Relaxed structures: amorphous Ge15Se43Te42

A learned potential made each cell by melting and quenching, and DFT then relaxed it at 0 K.

A cell of the glass, with its volume free (Ge15Se43Te42), relaxed in r2SCAN+rVV10:
100
Lattice="14.8837 0 0 0 14.8837 0 0 0 14.8837" pbc="T T T"
Se 1.49 1.775 0.173
Se 12.526 11.939 0.32
Ge 5.129 13.346 0.445
Te 12.013 6.413 0.505
Ge 8.67 13.519 1.417
Se 3.107 7.76 1.457
Te 10.814 8.694 1.487
Se 3.061 13.003 1.601
Se 5.027 5.028 1.689
Se 7.023 8.156 1.654
Ge 6.835 10.508 1.722
Se 13.564 3.351 1.88
Te 5.855 2.656 2.113
Te 2.774 0.916 2.179
Se 6.532 14.25 2.212
Se 10.55 14.735 2.199
Se 8.979 11.324 2.321
Te 0.499 5.012 2.428
Se 8.362 3.021 2.451
Ge 13.271 11.758 2.581
Se 14.596 9.734 2.812
Ge 4.999 8.381 2.888
Se 14.371 13.798 3.131
Se 5.132 10.71 3.359
Te 10.327 5.538 3.523
Se 1.579 10.684 3.828
Te 2.261 3.445 3.918
Te 11.951 3.359 3.883
Te 12.157 7.488 4.302
Se 11.745 11.674 4.432
Te 8.628 2.04 4.845
Se 5.41 7.002 4.784
Se 4.572 0.886 5.049
Ge 13.21 13.396 5.174
Te 0.39 1.965 5.294
Te 8.225 13.433 5.371
Se 1.642 7.232 5.612
Se 11.954 0.469 5.776
Ge 1.405 9.588 5.919
Se 8.065 10.944 5.987
Te 6.351 2.729 6.271
Ge 3.827 7.742 6.388
Te 10.484 8.264 6.447
Te 14.289 4.274 6.696
Te 4.099 13.897 6.666
Se 3.589 10.103 6.767
Ge 10.229 14.141 6.911
Te 0.027 12.854 7.104
Te 14.268 10.192 7.421
Te 8.505 4.165 7.753
Te 1.881 3.693 7.935
Se 11.205 12.233 7.904
Te 11.278 6.088 7.951
Te 6.923 10.543 8.307
Te 6.777 14.442 8.283
Se 2.644 0.157 8.414
Se 4.541 6.686 8.371
Te 13.977 6.807 8.469
Te 9.301 0.758 9.029
Se 4.871 3.233 9.128
Te 8.617 8.547 9.135
Te 13.305 0.924 9.437
Te 2.281 5.962 9.439
Ge 12.051 13.507 9.806
Te 2.557 11.881 9.859
Ge 4.118 1.212 10.065
Te 7.286 4.219 10.239
Te 10.809 9.815 10.337
Se 11.667 2.444 10.624
Se 1.688 9.72 10.772
Te 14.192 4.948 10.909
Se 9.945 13.95 10.86
Te 5.818 14.334 10.926
Se 13.377 11.987 11.11
Te 0.624 13.465 11.174
Se 5.44 10.323 11.326
Se 2.15 1.667 11.395
Te 9.71 5.454 11.494
Te 14.318 7.571 11.831
Te 3.789 8.787 12.174
Se 11.213 8.497 12.476
Ge 12.393 2.318 12.933
Se 6.162 6.687 13.071
Se 14.252 3.719 13.296
Ge 2.972 2.713 13.382
Se 2.649 5.106 13.395
Se 5.358 2.73 13.472
Se 4.392 14.568 13.518
Se 12.852 0.125 13.747
Te 8.466 5.875 13.872
Te 9.452 9.515 14.015
Te 1.683 12.958 13.958
Se 8.964 13.843 13.978
Ge 4.897 4.977 14.141
Se 10.417 2.708 14.25
Te 14.695 10.94 14.274
Se 6.232 11.417 14.496
Te 14.498 7.292 14.559
Ge 10.713 0.405 14.764
Se 2.932 9.492 14.789

A cell of the glass, with its volume free (Ge15Se43Te42), relaxed in r2SCAN+rVV10:
100
Lattice="14.9182 0 0 0 14.9182 0 0 0 14.9182" pbc="T T T"
Te 14.419 5.625 0.666
Te 3.03 14.683 0.747
Te 7.274 2.224 0.789
Te 0.271 11.722 0.894
Ge 9.258 13.955 0.857
Te 13.908 8.312 1.12
Te 5.412 11.744 1.372
Te 10.462 2.959 1.716
Se 9.555 8.841 1.711
Te 2.077 9.603 1.704
Ge 8.968 11.126 1.938
Se 4.086 3.685 2.002
Te 5.462 7.704 2.045
Se 7.459 0.031 2.079
Se 10.701 12.739 2.367
Te 3.213 5.871 2.74
Te 13.047 3.362 2.752
Te 7.467 5.523 3.001
Se 3.623 11.102 3.119
Te 0.619 13.331 3.08
Se 7.144 11.65 3.368
Se 9.068 3.506 3.8
Te 0.431 8.213 3.77
Se 0.905 4.421 4.131
Te 9.203 8.124 4.146
Te 13.042 0.991 4.385
Te 13.486 12.17 4.591
Te 11.757 5.375 4.805
Te 11.632 9.298 5.014
Te 0.969 1.843 5.338
Te 5.78 5.178 5.357
Te 5.936 9.291 5.496
Te 14.351 5.966 5.607
Se 2.529 7.557 5.559
Se 5.224 13.841 5.707
Se 9.274 13.846 5.78
Se 3.577 2.406 6.024
Te 14.76 10.45 6.273
Se 3.545 9.433 6.448
Te 11.367 1.591 6.528
Te 1.431 14.115 6.584
Se 11.66 7.349 6.674
Ge 7.203 14.615 6.727
Se 7.113 2.051 6.934
Te 6.885 7.114 6.93
Ge 3.719 0.249 7.056
Se 13.187 3.019 7.663
Se 9.413 10.589 7.742
Te 4.073 4.536 8.029
Ge 9.508 12.946 7.999
Se 1.473 4.802 8.183
Te 13.326 13.974 8.205
Te 9.36 4.635 8.515
Se 14.429 11.721 8.618
Te 8.634 1.98 9.021
Se 7.507 13.816 8.966
Se 0.655 8.56 9.148
Se 5.824 10.566 9.063
Se 4.522 0.127 9.322
Ge 11.756 4.046 9.277
Se 4.192 6.769 9.52
Se 11.121 13.797 9.494
Ge 1.863 6.577 9.74
Ge 8.081 10.13 9.663
Se 12.928 6.044 9.806
Se 8.587 7.816 9.822
Se 2.551 11.887 9.814
Se 12.103 10.346 10.387
Te 2.451 0.276 10.772
Ge 1.612 9.951 10.843
Ge 4.528 11.131 10.965
Te 14.401 2.477 11.226
Se 11.64 2.653 11.183
Te 2.49 2.987 11.256
Ge 13.968 4.995 11.687
Se 8.52 11.28 11.661
Se 13.845 13.847 11.841
Se 1.096 6.184 12.013
Se 3.552 9.166 11.976
Ge 13.296 11.505 12.082
Ge 8.413 7.417 12.151
Ge 10.58 10.16 12.206
Se 8.117 5.086 12.323
Se 8.239 14.881 12.429
Se 5.336 12.637 12.584
Se 0.219 10.171 12.756
Se 10.446 8.026 13.194
Te 6.257 1.588 13.252
Se 6.689 8.596 13.311
Te 3.991 5.866 13.357
Te 10.268 0.461 13.81
Te 12.461 4.845 13.84
Se 11.748 11.382 13.877
Te 3.041 12.472 14.027
Te 3.482 3.261 14.137
Te 13.64 14.388 14.371
Te 0.9 1.226 14.564
Se 8.005 5.273 14.709
Ge 6.063 6.697 14.652
Se 8.255 12 14.759

A cell of the glass, with its volume free (Ge15Se43Te42), relaxed in r2SCAN+rVV10:
100
Lattice="14.8082 0 0 0 14.8082 0 0 0 14.8082" pbc="T T T"
Te 2.674 10.328 0.223
Te 6.197 10.383 0.304
Se 5.81 5.918 0.374
Te 12.141 4.058 0.675
Te 9.99 9.849 0.678
Se 11.662 7.901 0.819
Se 3.884 14.325 1.143
Te 0.051 11.445 1.181
Te 1.134 8.31 1.282
Te 11.326 12.216 1.257
Se 6.511 2.344 1.506
Te 2.521 5.843 1.561
Se 12.455 0.438 2.017
Ge 6.383 7.028 2.381
Se 5.414 9.202 2.463
Ge 4.82 1.111 2.645
Te 13.955 2.971 2.557
Te 9.951 3.861 2.681
Se 8.723 6.918 2.78
Se 0.958 14.654 2.971
Te 10.324 1.057 3.089
Te 0.28 5.498 3.176
Ge 0.991 12.324 3.45
Se 3.252 2.646 3.617
Te 7.891 11.135 3.552
Se 3.296 11.774 3.744
Se 11.711 6.891 4.091
Te 12.356 9.398 4.097
Se 6.289 0.236 4.314
Se 5.549 6.044 4.387
Te 10.052 12.508 4.494
Ge 1.87 1.084 4.798
Ge 7.889 5.849 4.783
Se 8.542 3.633 5.063
Se 2.196 8.245 5.148
Se 14.021 12.026 5.073
Se 11.472 0.89 5.467
Ge 3.196 10.318 5.617
Se 0.196 2.317 6.012
Ge 5.11 0.91 6.248
Te 6.972 11.506 6.248
Se 5.357 9.559 6.285
Te 10.958 10.341 6.3
Ge 11.008 6.687 6.368
Se 3.023 14.622 6.403
Se 8.663 7.24 6.584
Te 14.755 8.118 6.566
Te 9.366 0.174 6.713
Se 5.141 3.221 6.844
Se 11.494 4.404 6.839
Ge 0.018 10.7 6.939
Te 14.073 0.33 7.355
Se 2.16 11.543 7.365
Se 12.032 8.206 7.827
Se 6.115 0.053 8.254
Se 9.614 2.149 8.39
Te 13.173 4.768 8.712
Te 7.772 5.239 8.748
Se 13.478 11.348 8.775
Se 2.073 5.539 8.896
Te 5.793 7.088 8.876
Ge 5.336 2.219 9.007
Te 5.792 11.539 9.367
Se 3.064 9.041 9.577
Se 3.168 1.827 9.916
Te 9.696 11.453 9.877
Te 14.186 1.081 10.047
Te 11.292 13.807 10.21
Te 1.171 13.732 10.301
Se 14.277 7.945 10.44
Te 6.913 9.191 10.407
Ge 1.779 7.293 10.49
Te 9.342 0.945 10.618
Ge 2.678 4.006 10.651
Se 11.776 4.14 10.743
Ge 14.542 10.351 10.715
Te 6.817 3.436 10.779
Se 9.559 7.601 10.878
Te 2.245 10.822 11.225
Te 7.163 12.592 11.61
Se 0.525 4.003 11.675
Te 11.221 9.697 11.676
Ge 10.932 6.031 11.994
Te 4.431 5.256 12.1
Se 4.757 13.568 12.293
Se 13.395 11.241 12.551
Se 2.424 6.845 12.722
Se 1.622 13.949 12.85
Te 12.783 7.521 13.325
Te 14.392 0.594 13.529
Se 4.632 9.23 13.505
Te 11.091 13.397 13.482
Se 11.648 2.436 13.591
Te 9.284 4.74 13.581
Te 7.54 6.968 13.554
Te 0.882 3 13.973
Se 5.743 2.17 14.099
Te 9.472 0.701 14.263
Ge 5.562 14.592 14.259
Se 7.613 13.539 14.75

A cell of the glass, with its volume free (Ge15Se43Te42), relaxed in r2SCAN+rVV10:
100
Lattice="14.909 0 0 0 14.909 0 0 0 14.909" pbc="T T T"
Te 0.976 3.813 0.049
Se 13.222 6.64 0.078
Te 2.609 12.623 0.053
Ge 8.08 2.786 0.474
Se 0.497 10.184 0.629
Te 4.601 10.565 0.738
Te 2.445 8.446 0.969
Te 10.202 8.364 1.291
Te 5.577 7.683 1.412
Se 10.974 0.877 1.603
Te 0.296 6.001 1.66
Se 7.476 0.881 1.826
Te 4.386 4.584 1.762
Te 9.342 4.72 1.785
Te 11.608 10.757 1.839
Se 12.989 2.085 1.856
Te 2.566 2.454 1.925
Te 6.115 11.837 2.746
Ge 0.192 10.612 2.965
Te 2.798 13.735 3.061
Te 0.095 13.25 3.238
Se 2.916 5.942 3.356
Te 8.554 8.884 3.428
Te 11.686 14.039 3.44
Se 13.082 9.6 3.668
Te 9.527 12.426 3.855
Se 12.913 3.069 4.01
Se 7.772 4.902 3.981
Te 2.114 9.356 4.195
Te 4.582 2.197 4.568
Se 5.601 8.195 4.64
Ge 8.98 6.741 4.858
Se 11.367 6.453 5.131
Te 14.736 1.644 5.159
Te 5.933 10.666 5.29
Te 2.578 4.258 5.391
Se 8.148 13.916 5.467
Te 3.065 0.151 5.629
Te 0.499 6.459 5.89
Te 13.17 12.546 6.022
Se 4.139 7.603 6.525
Se 11.604 8.366 6.47
Se 4.626 5.38 6.706
Te 1.17 9.665 6.799
Ge 13.312 0.153 6.88
Se 11.076 1.01 6.864
Se 7.996 7.4 6.943
Se 9.775 4.113 7.137
Ge 9.791 13.937 7.185
Te 1.646 12.375 7.26
Se 14.129 5.042 7.596
Se 11.161 12.024 7.553
Te 7.516 3.065 7.716
Se 2.081 2.791 8.088
Ge 10.049 7.594 8.127
Te 4.318 12.604 8.071
Se 10.635 5.399 8.903
Ge 1.029 4.742 9.091
Se 5.2 9.794 9.109
Se 13.585 0.349 9.226
Te 4.283 1.868 9.237
Se 8.485 13.985 9.167
Se 2.247 6.774 9.325
Se 13.563 9.488 9.313
Ge 8.421 1.415 9.523
Te 6.111 7.5 10.007
Te 9.487 9.312 9.985
Te 0.852 14.106 10.065
Se 10.566 2.15 10.307
Te 0.617 10.043 10.821
Ge 11.805 10.219 10.751
Te 4.134 13.227 10.777
Se 4.026 3.64 11.149
Se 11.69 12.591 11.054
Se 6.75 1.051 11.218
Se 7.748 4.831 11.195
Ge 5.276 10.932 11.232
Se 0.362 4.395 11.341
Ge 1.611 6.415 11.586
Ge 9.71 3.686 11.901
Ge 6.205 3.234 11.967
Se 7.311 11.674 12.163
Se 11.165 5.489 12.339
Ge 4.996 7.552 12.337
Te 0.989 0.726 12.41
Se 0.255 8.154 12.471
Se 3.833 9.613 12.617
Se 12.235 9.616 13.037
Se 3.42 5.909 13.115
Ge 11.838 11.938 13.317
Te 13.429 0.429 13.56
Se 9.643 2.096 13.702
Te 6.972 7.152 14.004
Te 8.447 10.062 14.038
Te 4.323 14.673 14.072
Se 5.944 3.143 14.328
Te 11.921 4.426 14.59
Se 13.496 13.04 14.645
Se 9.847 12.217 14.652
Te 6.905 14.113 14.862

A cell of the glass, with its volume free (Ge15Se43Te42), relaxed in r2SCAN+rVV10:
100
Lattice="14.8794 0 0 0 14.8794 0 0 0 14.8794" pbc="T T T"
Ge 7.489 1.089 0.012
Te 11.084 0.736 0.111
Te 4.385 7.723 0.162
Se 9.009 14.149 0.222
Te 0.192 10.667 0.438
Se 0.183 3.505 0.479
Se 5.389 0.172 0.612
Se 9.247 7.769 0.755
Te 13.005 12.461 0.91
Te 14.455 0.005 1.328
Se 8.214 3.002 1.251
Te 4.304 2.376 1.439
Se 0.203 6.987 1.547
Te 11.223 5.441 1.639
Se 6.591 9.929 1.604
Te 2.045 13.825 1.771
Te 12.351 9.625 1.894
Te 4.368 10.982 2.205
Se 12.398 3.221 2.322
Ge 0.805 4.846 2.336
Te 8.51 11.418 2.435
Ge 3.558 7.182 2.611
Ge 6.481 2.748 2.87
Se 3.152 4.817 2.889
Se 1.479 8.266 3.092
Te 7.745 6.553 3.739
Se 12.386 0.325 3.916
Te 5.105 14.292 4.025
Se 7.223 0.798 4.056
Se 11.221 13.21 4.108
Te 9.642 9.629 4.161
Te 10.845 2.518 4.326
Se 14.628 4.037 4.305
Te 10.296 5.535 4.295
Se 6.412 4.502 4.502
Se 4.881 7.732 4.504
Te 14.613 11.156 4.677
Te 3.811 10.09 4.819
Te 1.871 12.777 5.581
Te 13.666 7.622 5.768
Te 1.61 4.952 5.903
Te 7.354 12.272 5.942
Se 7.817 9.801 6.046
Se 2.987 2.086 6.114
Te 12.469 12.05 6.096
Se 14.173 1.299 6.649
Te 4.336 14.743 6.625
Te 11.218 7.823 6.906
Te 9.038 4.121 7.114
Se 9.136 13.246 7.501
Se 8.152 6.466 7.601
Ge 1.327 1.808 7.81
Te 0 6.179 7.837
Te 11.751 4.476 7.896
Te 1.617 9.077 7.859
Se 4.774 4.345 8.06
Te 2.321 11.801 8.175
Te 12.379 1.774 8.372
Se 5.875 11.832 8.947
Ge 6.235 5.989 8.993
Se 5.551 8.275 9.064
Te 13.843 10.592 9.055
Se 2.317 0.092 9.201
Se 6.703 1.109 9.226
Ge 8.181 12.239 9.416
Se 0.973 3.41 9.532
Te 12.489 8.232 9.654
Se 9.33 10.195 9.739
Se 13.843 13.91 9.733
Ge 5.569 3.076 9.929
Ge 3.297 8.517 9.886
Se 12.093 12.376 10.007
Se 2.553 6.387 10.681
Ge 2.109 1.776 10.865
Se 6.951 4.761 10.878
Te 10.743 4.584 11.098
Ge 5.286 11.598 11.239
Se 3.138 10.463 11.34
Ge 6.793 0.061 11.384
Se 8.664 13.478 11.362
Se 8.688 7.458 11.738
Se 4.132 2.62 11.775
Te 0.414 13.407 11.893
Ge 8.702 9.803 12
Te 12.839 3.149 12.132
Te 13.844 8.989 12.116
Se 4.776 13.798 12.076
Te 11.842 0.615 12.314
Se 0.875 0.911 12.723
Se 7.575 1.902 12.659
Te 0.944 6.58 12.696
Se 6.602 10.49 12.892
Se 10.432 10.731 13.38
Se 12.49 7.265 13.473
Se 9.67 4.464 13.556
Te 2.108 4.082 13.784
Ge 8.351 6.413 13.853
Te 2.269 12.347 14.32
Te 5.953 5.528 14.573
Ge 11.137 8.846 14.639

A cell of the glass, with its volume free (Ge15Se43Te42), relaxed in r2SCAN+rVV10:
100
Lattice="15.0169 0 0 0 15.0169 0 0 0 15.0169" pbc="T T T"
Te 11.789 9.302 0.076
Te 6.693 4.61 0.333
Se 10.768 4.097 0.487
Se 7.158 13.719 0.457
Te 6.446 1.278 0.71
Te 9.363 10.524 0.696
Se 2.108 2.349 0.767
Se 5.501 6.889 0.768
Se 12.678 1.004 1.161
Te 4.237 10.948 1.178
Se 1.043 6.245 1.985
Ge 11.022 2.418 2.128
Te 14.96 10.621 2.106
Ge 2.057 4.133 2.415
Se 2.1 11.886 2.392
Se 10.381 6.773 2.743
Te 6.61 12.43 2.693
Te 12.89 14.062 2.775
Se 11.721 10.191 2.903
Te 8.697 1.456 3.002
Ge 4.931 6.591 3.044
Te 9.383 13.355 3.027
Se 7.948 3.991 3.288
Se 4.231 4.345 3.364
Se 3.329 8.358 3.463
Te 7.201 9.21 3.515
Te 3.442 14.966 3.603
Se 11.805 3.445 4.121
Ge 9.951 4.948 4.21
Ge 11.515 8.247 4.207
Se 6.82 6.84 4.466
Te 0.767 3.279 4.557
Te 4.884 10.027 4.72
Se 13.629 7.263 4.81
Te 14.01 0.122 5.046
Te 5.21 1.414 5.108
Te 1.448 13.845 5.214
Te 9.598 14.148 5.687
Te 13.684 11.136 5.956
Se 1.223 5.196 6.162
Se 10.307 8.483 6.225
Te 9.83 11.125 6.19
Se 9.423 5.447 6.475
Se 5.145 4.709 6.608
Te 6.951 14.786 6.552
Ge 13.886 8.627 6.731
Te 8.477 3.057 6.779
Te 3.884 12.911 7.438
Ge 2.984 4.334 7.585
Se 0.992 8.25 7.791
Se 5.718 8.271 7.905
Se 2.547 2.016 8.09
Te 12.98 0.095 8.315
Se 13.358 11.931 8.306
Se 12.301 2.555 8.445
Te 6.474 12.192 8.485
Ge 5.481 5.978 8.582
Se 12.484 8.099 8.591
Te 10.688 11.727 8.691
Te 2.161 11.472 9.002
Te 9.821 2.478 9.111
Se 3.359 5.594 9.592
Se 7.41 5.114 9.721
Ge 14.575 7.963 9.712
Se 8.768 8.744 9.889
Te 0.88 2.349 9.987
Ge 6.414 8.958 10.052
Se 0.194 5.787 10.417
Se 5.723 11.129 10.677
Te 2.745 13.598 10.732
Te 13.886 14.661 10.911
Se 14.956 9.811 11.218
Te 7.249 1.329 11.435
Se 11.601 4.831 11.516
Se 8.268 14.035 11.59
Se 5.391 7.751 11.816
Te 12.12 12.721 11.808
Se 2.703 1.965 11.851
Ge 7.003 6.02 11.892
Te 2.278 9.05 11.915
Te 11.357 2.241 12.054
Ge 13.794 5.176 12.234
Ge 9.261 8.792 12.208
Se 11.569 9.156 12.386
Se 5.828 4.276 12.954
Se 14.442 3.059 13.135
Te 1.881 12.456 13.142
Se 8.83 6.687 13.241
Te 10.324 14.381 13.161
Te 5.139 0.896 13.276
Te 8.052 10.835 13.279
Se 2.687 5.448 13.432
Ge 1.737 3.309 13.61
Te 9.33 2.705 13.884
Se 13.858 6.76 13.998
Te 4.528 12.966 14.294
Se 2.043 8.866 14.436
Se 0.283 13.965 14.46
Ge 1.118 6.677 14.659
Te 13.732 11.809 14.797
